Relaxed surfaces of Sr2Ru3O8 (C2/m)

Miller indices refer to the conventional cell with roughly a = 11.5 Å, b = 6.4 Å, c = 5.3 Å, beta = 110.6°. A slab's termination, or an adsorbate's site, needn't be the most stable one. Unless it was free, the lattice is the bulk crystal's, which may come from another functional.

A (112) slab (48 O, 18 Ru and 12 Sr atoms), relaxed in r2SCAN:
78
Lattice="6.5703 0 0 -2.0899 12.9911 0 0 0 28.2208" pbc="T T F"
O 0.54 6.364 7.653
O 2.691 2.095 8.267
O 5.161 0.61 8.526
O 0.102 9.603 8.476
Sr 1.635 4.228 8.771
Ru 0.551 7.68 8.755
Sr 1.072 0.516 8.905
Ru 4.392 2.373 9.041
O 4.094 4.185 9.082
O 2.217 8.431 9.297
O -0.106 2.77 9.639
Ru 1.387 10.35 9.625
O 3.097 11.132 9.661
O 0.748 12.23 9.939
O -0.618 7.379 10.237
Ru 2.567 12.956 10.267
Sr 4.669 9.492 10.714
O 1.861 5.547 10.797
O 4.395 1.937 10.929
Ru 1.381 7.56 10.978
O -0.041 0.408 11.076
Sr 4.4 5.591 11.081
O 0.808 9.507 11.2
Ru -0.23 2.434 11.528
O 3.199 7.819 11.733
O 1.59 3.003 11.995
O -0.488 4.27 12.218
O 2.404 12.38 12.215
Ru 1.35 4.872 12.559
O 0.957 6.895 12.804
O 4.778 10.735 12.808
Sr 3.225 1.551 13.045
Ru 4.194 12.68 12.973
O 5.811 1.602 13.241
Sr 0.78 10.852 13.242
O 3.223 5.486 13.34
Ru 2.855 7.518 13.644
O -0.564 12.971 13.727
O 4.627 8.184 14.102
O 2.489 9.386 14.125
O 1.113 4.599 14.499
Ru 4.261 10.051 14.583
O 3.895 12.085 14.886
O 3.397 2.975 14.978
Sr -0.234 6.717 14.984
Sr 5.984 3.028 15.172
Ru 2.926 4.888 15.252
O 2.34 6.835 15.419
O -0.412 10.674 15.423
Ru -0.804 12.697 15.666
O 3.124 0.305 16.008
O 4.715 5.186 16.01
O 1.048 1.576 16.229
O 3.915 9.753 16.493
Ru 2.869 2.143 16.693
O -0.263 8.062 17.025
O 2.683 4.166 17.147
Sr 2.717 11.981 17.149
Ru -0.837 10.011 17.248
O 4.818 2.633 17.283
O -1.315 12.023 17.429
Sr 2.449 8.078 17.511
Ru 4.552 4.602 17.96
O 1.163 10.191 17.993
O -0.203 5.341 18.286
O 2.745 1.82 18.583
O 4.021 6.432 18.558
Ru -0.842 7.22 18.599
O 4.895 9.138 18.927
O 5.112 0.413 19.14
Ru 4.813 2.226 19.175
Sr 1.57 4.075 19.32
Sr 1 0.363 19.449
Ru -0.01 9.889 19.472
O 4.054 3.974 19.715
O 0.438 7.966 19.753
O -0.051 2.498 19.945
O -0.001 11.207 20.571

A (010) slab (64 O, 24 Ru and 16 Sr atoms), relaxed in r2SCAN:
104
Lattice="5.2723 0 0 -2.336 21.5014 0 0 0 28.5304" pbc="T T F"
O 1.484 1.515 7.646
O 0.315 12.266 7.646
O 2.963 10.653 7.996
O 1.796 21.404 7.996
Ru 2.53 0.447 8.531
Ru 1.361 11.198 8.53
Sr -0.248 2.342 9.393
Sr 3.89 8.776 9.436
Sr -1.416 13.093 9.392
Sr 2.722 19.527 9.436
O 3.549 4.51 9.815
O 0.555 10.05 9.778
O 2.381 15.261 9.815
O -0.613 20.801 9.779
O 0.551 6.9 9.925
O -0.617 17.651 9.925
Ru 1.904 5.529 10.115
Ru 0.736 16.28 10.115
O 2.974 1.345 10.155
O 1.807 12.096 10.154
O 0.88 4.012 10.671
O 3.237 6.844 10.66
O -0.288 14.762 10.671
O 2.069 17.594 10.661
Ru -0.463 5.547 10.897
Ru -1.631 16.297 10.897
O 2.913 9.875 11.391
O 1.745 20.625 11.391
O 0.655 1.271 11.469
O -0.513 12.022 11.469
Ru 2.328 0.101 11.555
Ru 1.16 10.852 11.555
O 4.023 4.506 12.491
O 2.855 15.256 12.491
Sr 2.063 3.038 12.6
O 0.075 6.503 12.613
Sr 2.123 7.799 12.629
Sr 0.895 13.788 12.599
O -1.093 17.253 12.613
Sr 0.955 18.549 12.629
Ru 0 0.043 12.783
Ru -1.168 10.794 12.783
O 3.506 1.054 13.018
O 0.487 9.6 13.012
O 2.339 11.805 13.018
O -0.681 20.35 13.012
Ru -0.582 5.423 14.029
Ru -1.75 16.173 14.029
O 3.117 9.678 14.125
O 1.949 20.429 14.125
O 1.038 1.03 14.216
O -0.13 11.78 14.216
O 1.015 4.344 14.315
O -0.153 15.095 14.315
O 3.04 6.446 14.405
O 1.872 17.197 14.405
Ru 1.467 10.702 14.501
Ru 0.299 21.453 14.501
O 3.819 4.32 15.512
O 0.398 6.525 15.518
O 2.651 15.07 15.512
O -0.771 17.276 15.519
Ru 2.053 5.331 15.747
Ru 0.885 16.082 15.747
Sr -0.01 2.336 15.931
Sr 4.034 8.326 15.901
O 0.81 9.622 15.918
Sr -1.178 13.087 15.931
Sr 2.866 19.076 15.901
O -0.358 20.373 15.918
O 3.302 0.868 16.04
O 2.134 11.619 16.04
Ru -0.275 5.273 16.975
Ru -1.443 16.023 16.975
O 1.398 4.103 17.061
O 3.245 6.25 17.139
O 0.229 14.853 17.062
O 2.077 17 17.139
Ru 1.348 10.578 17.633
Ru 0.18 21.329 17.633
O 1.173 1.362 17.859
O 2.92 9.281 17.87
O 0.005 12.113 17.859
O 1.752 20.032 17.87
O 4.351 4.029 18.376
Ru -1.019 10.595 18.416
O 3.183 14.78 18.376
Ru -2.187 21.346 18.416
O 0.334 9.225 18.606
O -0.834 19.975 18.606
O 3.777 0.864 18.716
O 2.609 11.615 18.716
O 0.33 6.074 18.752
O -0.838 16.825 18.752
Sr 2.301 3.032 19.138
Sr 2.267 7.348 19.094
Sr 1.133 13.782 19.138
Sr 1.099 18.099 19.094
Ru -0.477 4.927 20
Ru -1.645 15.678 20
O 3.194 5.471 20.534
O 2.026 16.223 20.534
O 0.569 3.859 20.884
O -0.599 14.61 20.885

A (22-1) slab (64 O, 24 Ru and 16 Sr atoms), relaxed in r2SCAN:
104
Lattice="10.5393 0 0 -0.2661 13.1386 0 0 0 24.5928" pbc="T T F"
O 2.919 1.683 7.663
O 0.006 5.803 7.731
O 2.786 8.252 7.663
O -0.127 12.373 7.731
Sr 10.337 3.312 7.757
Sr 10.204 9.882 7.757
O 5.51 3.018 8.019
O 8.205 4.413 8.029
O 5.377 9.587 8.019
O 8.072 10.982 8.029
Ru 3.602 3.113 8.475
Ru 6.33 4.667 8.536
Ru 3.469 9.683 8.475
Ru 6.196 11.236 8.536
Ru 8.947 6.23 8.551
Ru 8.814 12.799 8.551
O 6.989 6.467 8.667
O 6.856 13.036 8.667
O 4.319 5.081 9.009
Sr 2.075 6.23 8.985
O 4.186 11.65 9.009
Sr 1.942 12.799 8.985
O 9.409 1.58 9.057
O 1.738 3.685 9.115
O 9.276 8.149 9.057
O 1.604 10.254 9.115
Sr 6.123 1.597 10.073
Sr 5.99 8.166 10.073
O 3.797 2.858 10.424
O 6.275 4.2 10.402
O 9.409 6.148 10.409
O 3.664 9.428 10.424
O 6.142 10.77 10.402
O 9.276 12.717 10.409
O 1.304 1.278 10.684
O 1.171 7.847 10.684
Ru 9.874 1.41 10.96
Ru 1.888 3.142 11.021
Ru 9.741 7.979 10.96
Ru 1.755 9.711 11.021
Ru 4.499 4.757 11.052
Ru 4.366 11.326 11.052
O 2.57 4.981 11.315
O 2.437 11.55 11.315
O 8.072 1.824 11.591
O -0.028 3.327 11.574
O 4.962 6.557 11.649
O 7.939 8.394 11.591
O -0.161 9.896 11.574
O 4.829 13.127 11.649
Sr 8.295 4.402 11.729
Sr 8.162 10.971 11.729
Sr 1.815 0.072 12.864
O 5.015 4.486 12.944
Sr 1.682 6.641 12.864
O 4.882 11.055 12.944
O 10.139 1.147 13.019
O 2.038 2.65 13.002
O 10.006 7.717 13.019
O 1.905 9.219 13.002
O 7.408 6.063 13.278
O 7.274 12.632 13.278
Ru 5.478 6.287 13.541
Ru 5.345 12.856 13.541
Ru 8.222 1.332 13.572
Ru 0.236 3.064 13.632
Ru 8.089 7.901 13.572
Ru 0.103 9.634 13.632
O 8.806 3.196 13.909
O 8.673 9.765 13.909
O 3.835 0.274 14.191
O 6.313 1.616 14.169
O 0.568 4.895 14.183
O 3.702 6.843 14.191
O 6.18 8.185 14.169
O 0.435 11.465 14.183
Sr 3.987 2.877 14.52
Sr 3.854 9.447 14.52
O 8.373 0.789 15.478
O 0.701 2.894 15.536
O 8.24 7.359 15.478
O 0.568 9.464 15.536
Sr 7.902 4.813 15.608
O 5.658 5.963 15.584
Sr 7.769 11.383 15.608
O 5.525 12.532 15.584
O 2.988 4.577 15.926
O 2.855 11.146 15.926
Ru 1.03 4.814 16.041
Ru 0.897 11.383 16.041
Ru 6.508 1.361 16.118
Ru 3.648 6.377 16.057
Ru 6.375 7.93 16.118
Ru 3.514 12.946 16.057
O 1.905 0.061 16.564
O 4.6 1.456 16.574
O 1.772 6.63 16.564
O 4.467 8.026 16.574
Sr 10.312 1.162 16.835
Sr 10.179 7.731 16.835
O 7.191 2.791 16.93
O 9.971 5.24 16.862
O 7.058 9.36 16.93
O 9.838 11.809 16.862

A (53-2) slab (64 O, 24 Ru and 16 Sr atoms), relaxed in r2SCAN:
104
Lattice="10.5393 0 0 -4.5144 11.6977 0 0 0 27.4681" pbc="T T F"
O -2.07 8.389 7.807
Sr 8.193 5.959 8.335
O 6.123 7.138 8.339
Ru 6.884 9.073 8.459
O 4.9 9.293 8.453
O 0.965 4.279 8.617
O 3.471 5.756 8.614
O -3.39 10.997 8.627
Ru 4.269 7.49 8.753
Ru 1.568 5.894 9.047
O 2.21 7.961 9.131
Sr -0.074 8.918 9.069
O 8.625 2.02 9.203
O -0.343 6.521 9.569
Sr 3.97 11.237 9.611
O 6.266 0.685 9.698
Ru 7.007 2.568 9.879
O 5.033 2.813 9.918
O 7.287 4.561 10.008
Ru 4.433 1.037 10.241
O -0.843 10.919 10.203
Sr 0.194 2.606 10.293
O -3.166 9.283 10.296
Ru -2.814 11.207 10.458
O 2.407 1.473 10.612
O 4.237 7.397 10.672
O 10.424 0.061 11.026
Sr 4.076 4.781 10.958
O 1.75 6.053 11.006
Ru 2.464 8.045 11.197
O 2.922 9.931 11.411
O 0.517 8.268 11.469
O -0.781 4.528 11.62
Ru -0.168 6.411 11.555
O 7.419 2.868 11.725
Ru 7.8 4.761 11.898
Sr 6.25 7.863 11.959
O -2.069 6.761 12.085
O 4.391 1.008 12.163
O 5.999 5.318 12.448
O -2.583 11.364 12.553
Ru 2.589 1.634 12.687
Sr -0.408 10.183 12.676
O 0.662 1.901 12.852
O 3.049 3.541 12.873
Ru 0.002 0.025 13.005
O 3.057 8.162 13.076
O 5.375 9.832 13.113
Ru 3.426 10.076 13.304
Sr 6.406 1.474 13.449
O 8.606 0.354 13.495
O -0.014 6.341 13.58
O 1.653 10.651 13.888
Sr -0.253 3.82 14.016
O 8.086 4.939 13.969
Ru -1.788 6.916 14.162
O 6.802 7.158 14.353
O -1.42 8.829 14.39
Ru 6.151 5.27 14.461
O 3.106 1.754 14.592
O 5.493 3.395 14.615
Ru 3.565 3.661 14.779
Sr 2.047 6.809 14.79
O 4.223 5.63 14.915
O -4.36 11.673 15.017
O 1.763 4.285 15.302
O 3.708 10.231 15.38
Sr 5.928 9.128 15.506
Ru 8.893 0.533 15.567
O 9.273 2.426 15.74
O 6.935 0.766 15.846
Ru 1.806 10.581 15.911
O 1.121 8.723 15.997
O -1.284 7.061 16.055
Ru -0.825 8.946 16.269
O 6.269 5.234 16.441
Sr 2.078 0.514 16.507
O -0.113 10.939 16.458
O -2.598 9.595 16.794
O 3.746 3.821 16.853
Ru 4.452 5.785 17.008
Sr 5.96 2.69 17.172
Ru 1.72 4.257 17.224
O 4.803 7.709 17.17
O 2.481 6.072 17.263
O 9.406 0.732 17.457
O 1.12 2.48 17.548
Ru -0.854 2.725 17.586
O -0.114 4.609 17.767
Sr 8.208 5.755 17.855
O 1.982 10.47 17.897
O 8.067 3.274 18.263
O -0.571 9.03 18.334
Sr 1.713 8.074 18.397
Ru 0.07 11.097 18.417
Ru -2.63 9.501 18.714
O 5.187 1.016 18.846
O 5.027 5.996 18.84
O -1.832 11.236 18.851
O 7.277 7.7 19.012
Ru 5.293 7.919 19.007
O 6.056 9.855 19.13
Sr 3.985 11.033 19.131
O 3.708 8.605 19.659

A (51-2) slab (48 O, 18 Ru and 12 Sr atoms), relaxed in r2SCAN:
78
Lattice="7.0232 0 0 3.3145 13.3368 0 0 0 26.9263" pbc="T T F"
O 3.781 1.572 7.754
O 8.241 10.205 8.12
Sr 1.503 0.926 8.219
O 6.621 2.516 8.29
Ru 4.843 2.588 8.767
O 6.888 7.15 8.789
Ru 6.73 10.703 8.766
O 5.244 11.804 8.835
O 3.964 6.493 8.871
Sr 7.654 4.746 9.249
O 2.909 3.648 9.443
Ru 5.335 7.675 9.461
O 4.168 9.165 9.516
O 5.367 4.259 9.872
Sr 8.89 8.503 9.992
O 6.563 9.397 10.22
Ru 3.796 5.238 10.389
O 1.369 1.196 10.502
O 4.388 1.801 10.515
Ru 5.019 10.673 10.505
O 2.079 6.226 10.749
O 4.964 6.736 11.035
Ru 2.634 2.573 11.141
O 3.388 11.75 11.168
Sr 8.248 12.893 11.173
O 5.981 12.099 11.541
O 1.165 3.826 11.615
Ru 4.533 13.307 12.027
Sr 5.938 3.11 12.141
O 3.658 4.037 12.134
O 4.711 9.805 12.247
O 8.823 9.267 12.411
Ru 2.173 5.351 12.473
O 2.535 1.281 12.627
O 6.597 0.826 12.683
Ru 3.077 10.664 12.978
O 7.646 6.508 13.186
Sr 5.436 7.672 13.17
O 3.162 6.836 13.451
O 8.681 11.901 13.508
Sr 6.407 11.065 13.789
O 4.197 12.229 13.773
Ru 8.765 8.073 13.981
O 5.995 4.119 14.332
O 1.931 4.574 14.276
Ru 6.356 0.049 14.486
O 3.019 9.47 14.548
O 7.131 8.932 14.712
O 4.871 1.363 14.825
Sr 2.591 2.29 14.818
Ru 7.31 5.429 14.932
O 7.364 1.573 15.344
O 5.862 6.637 15.419
Ru 5.895 2.827 15.818
Sr 3.595 5.843 15.786
O 8.454 6.987 15.792
O 6.877 12.001 15.924
O 9.764 12.511 16.21
O 4.141 3.599 16.443
O 7.161 4.204 16.457
Ru 6.824 8.064 16.455
Ru 4.732 0.162 16.57
O 5.279 9.338 16.74
Sr 2.952 10.233 16.967
O 3.161 1.141 17.086
O 7.675 9.571 17.442
O 5.62 1.751 17.516
Ru 6.507 11.061 17.498
Sr 0.875 0.654 17.709
O 6.599 6.933 18.124
O 7.879 12.244 18.088
Ru 3.685 2.813 18.191
Ru 5.112 8.032 18.193
O 4.955 11.586 18.171
O 1.908 2.884 18.67
Sr 7.026 4.475 18.74
O 3.601 8.53 18.84
O 4.748 3.831 19.203

A (130) slab (48 O, 18 Ru and 12 Sr atoms, net moment 2 μB), relaxed in r2SCAN:
78
Lattice="5.2723 0 0 0.884 16.4354 0 0 0 28.9757" pbc="T T F"
O 4.849 15.679 7.86
O 0.822 1.366 8.219
Ru 2.245 0.052 8.309
O 2.044 12.076 8.442
Sr 4.199 13.397 8.609
Ru 6.09 16.398 9.29
O 2.393 15.01 9.388
O 3.506 1.059 9.617
O 3.258 9.819 9.848
Sr 1.927 2.944 9.89
Ru 1.655 11.06 9.856
O 5.154 11.944 10.215
O 4.066 4.031 10.414
O 5.089 15.126 10.449
Sr 2.213 7.683 10.762
O 0.968 0.737 10.892
O 5.386 6.444 10.899
Ru 3.472 16.097 10.946
O 0.708 9.626 11.051
Ru 4.213 10.554 11.309
O 2.446 11.591 11.591
Ru 4.721 5.008 11.805
O 1.098 3.882 11.936
Sr 0.879 13.542 11.927
O 3.065 5.98 12.301
O 2.946 14.784 12.263
O 3.15 9.251 12.5
O 3.215 0.488 12.593
Sr 5.288 1.726 12.899
Ru 1.533 10.262 12.939
O 5.164 11.353 12.884
O 3.863 3.716 13.279
Ru 2.091 4.675 13.458
O 0.335 5.644 13.665
Sr 4.145 7.63 13.986
O 5.204 14.494 13.966
Ru 3.576 15.557 13.963
O 0.898 8.932 14.217
O 1.053 0.111 14.44
O 1.094 3.379 14.637
O 2.066 11.007 14.669
Sr 4.136 12.261 14.925
Ru 4.734 4.372 15.046
O 3.102 5.455 14.983
O 2.726 14.264 15.328
Ru 0.953 15.217 15.547
O 4.468 16.191 15.747
O 3.071 8.573 15.967
Ru 1.443 9.644 15.956
Sr 2.093 1.717 16.176
O 4.117 3.024 16.358
O 5.094 10.648 16.461
O 5.268 13.875 16.624
O 5.27 5.144 16.805
Sr 2.084 6.388 16.97
O 1.963 15.946 17.131
Ru 3.6 14.822 17.185
O 0.569 8.352 17.321
Ru 4.052 9.31 17.561
O 2.291 10.182 17.827
O 2.969 13.319 18.001
O 1.014 2.703 18.134
Ru 4.652 3.789 18.05
Sr 0.827 12.179 18.182
O 3.039 4.773 18.502
O 3.155 7.976 18.633
O 4.284 15.671 18.646
Sr 0.137 0.471 19.131
O 3.575 2.227 19.117
Ru 1.299 8.816 19.143
O 5.111 10.025 19.092
Ru 1.996 3.48 19.696
O 0.3 4.637 19.774
Sr 3.951 6.464 20.284
O 1.193 7.626 20.437
Ru 4.311 3.199 20.648
O 0.753 2.286 20.759
O 2.884 4.393 21.211

A (31-2) slab (48 O, 18 Ru and 12 Sr atoms, net moment 2 μB), relaxed in r2SCAN with the first 33 atoms held:
78
Lattice="7.0232 0 0 1.1257 11.0651 0 0 0 29.6667" pbc="T T F"
O 4.161 10.653 11.954
O 0.716 6.282 12.328
Ru 3.787 8.64 12.44
O 6.699 10.712 12.424
Sr 0.821 0.52 12.614
O 3.659 6.696 12.711
Ru 7.472 4.435 13.035
O 4.261 2.175 13.359
Sr 7.099 8.35 13.456
Ru 4.134 0.23 13.629
O 2.347 9.223 13.645
O 7.204 2.588 13.741
O 4.885 9.283 14.115
O 5.901 4.754 14.268
O 2.456 0.383 14.642
O 1.416 4.814 14.738
Ru 5.527 2.742 14.754
Sr 3.687 5.687 14.928
O 5.399 0.797 15.025
Ru 3.314 9.602 15.349
O 7.127 7.341 15.673
Sr 1.816 2.451 15.77
Ru 7 5.397 15.943
O 4.088 3.325 15.959
O 3.047 7.755 16.055
O 6.625 3.384 16.429
O 1.744 9.921 16.582
O 5.322 5.55 16.956
Ru 1.369 7.908 17.068
O 4.282 9.981 17.052
Sr 6.553 10.854 17.242
O 1.242 5.964 17.339
Ru 5.055 3.703 17.663
O 3.038 6.912 7.6
O 0.766 0.187 7.885
Sr 2.906 1.135 8.403
Ru 3.091 5.317 8.396
O 6.669 2.874 8.846
Sr 2.383 8.927 8.827
O 2.648 3.435 8.989
Ru 6.687 0.956 9.127
O 4.535 9.987 9.242
O 1.226 5.542 9.665
O 7.385 10.078 9.789
O 4.866 1.071 9.95
Ru 0.991 3.563 10.08
O 3.904 5.562 10.178
O 1.068 1.57 10.316
Sr 6.125 6.38 10.395
Ru 5.712 10.291 10.665
Sr 4.263 3.182 11.131
O 2.527 8.064 11.051
Ru 2.392 6.12 11.318
O 6.532 4.028 11.351
O 5.482 8.464 11.429
O 2.048 4.133 11.812
O 1.683 1.321 17.961
O 6.857 8.51 18.092
Sr 4.581 7.596 18.175
O 4.709 1.83 18.276
Ru 2.814 10.503 18.312
O 3.369 4.009 18.721
O 2.416 8.543 18.789
O 6.442 3.833 19.023
O 8.078 10.563 19.341
Ru 3.02 2.039 19.365
O 2.826 0.1 19.651
Sr 1.483 5.169 19.845
Ru 7.593 8.713 19.85
Ru 4.938 4.463 20.013
Sr 6.585 1.69 20.278
O 1.697 2.732 20.425
O 4.141 6.181 20.451
O 5.75 8.733 20.512
O 4.418 2.75 20.682
Ru 5.945 6.873 20.949
O 0.806 7.421 21.174
O 6.295 5.022 21.339

A (31-2) slab (48 O, 18 Ru and 12 Sr atoms, net moment 2 μB), relaxed in r2SCAN:
78
Lattice="7.0232 0 0 1.1257 11.0651 0 0 0 29.1317" pbc="T T F"
O 4.932 0.931 7.877
O 1.091 5.317 8.094
O 3.826 5.37 8.347
O 1.612 2.099 8.575
Sr 5.942 6.39 8.677
Ru 0.784 3.63 8.91
Ru 5.843 10.558 8.863
Sr 4.031 2.963 9.088
O 2.603 8.043 9.095
Ru 2.507 6.117 9.406
O 5.564 8.643 9.391
O 6.14 4.125 9.683
O 4.248 10.744 9.973
O 2.246 4.222 10.229
Ru 3.852 8.687 10.433
O 0.765 6.326 10.519
O 6.794 10.793 10.534
Sr 0.937 0.573 10.62
O 3.855 6.786 10.739
Ru 7.476 4.471 11.162
O 4.311 2.202 11.411
Sr 7.153 8.406 11.539
Ru 4.155 0.273 11.737
O 2.412 9.266 11.665
O 7.195 2.552 11.848
O 4.929 9.333 12.167
O 5.881 4.774 12.38
O 2.461 0.423 12.678
Ru 5.53 2.771 12.846
O 1.406 4.816 12.835
Sr 3.689 5.722 12.947
O 5.369 0.842 13.142
Ru 3.336 9.611 13.389
O 7.161 7.318 13.704
Sr 1.799 2.472 13.829
O 4.068 3.366 14.039
Ru 6.981 5.406 14.051
O 3.089 7.772 14.105
O 6.597 3.401 14.549
O 1.733 9.919 14.589
O 5.32 5.576 15.086
Ru 1.393 7.911 15.093
O 4.241 9.999 15.122
Sr 6.525 10.818 15.295
O 1.267 5.966 15.409
Ru 5.004 3.718 15.745
O 1.805 1.452 16.025
O 6.958 8.451 16.238
Sr 4.665 7.655 16.305
Ru 2.771 10.564 16.298
O 4.74 1.839 16.431
O 2.423 8.577 16.79
O 3.43 3.998 17.014
O 8.108 10.767 17.257
Ru 3.067 1.985 17.401
O 5.937 4.05 17.468
Sr 1.182 4.927 17.595
O 2.886 0.076 17.724
Ru 7.821 8.85 18.02
Sr 6.34 1.653 18.474
O 4.396 6.508 18.498
O 5.935 8.78 18.563
O 1.58 2.56 18.651
Ru 4.525 4.6 18.714
O 7.617 6.98 18.693
O 4.154 2.531 19.145
O 2.249 9.262 19.355
Ru 5.818 7.179 19.745
O 2.887 4.633 19.816
O 5.937 5.264 19.918
Sr 4.483 10.312 19.966
Ru 2.578 2.702 20.299
Sr 2.449 6.918 20.402
Ru 7.782 9.66 20.364
O 5.793 0.136 20.493
O 4.58 7.964 20.82
O 7.235 8.089 21.088
O 2.591 1.281 21.308
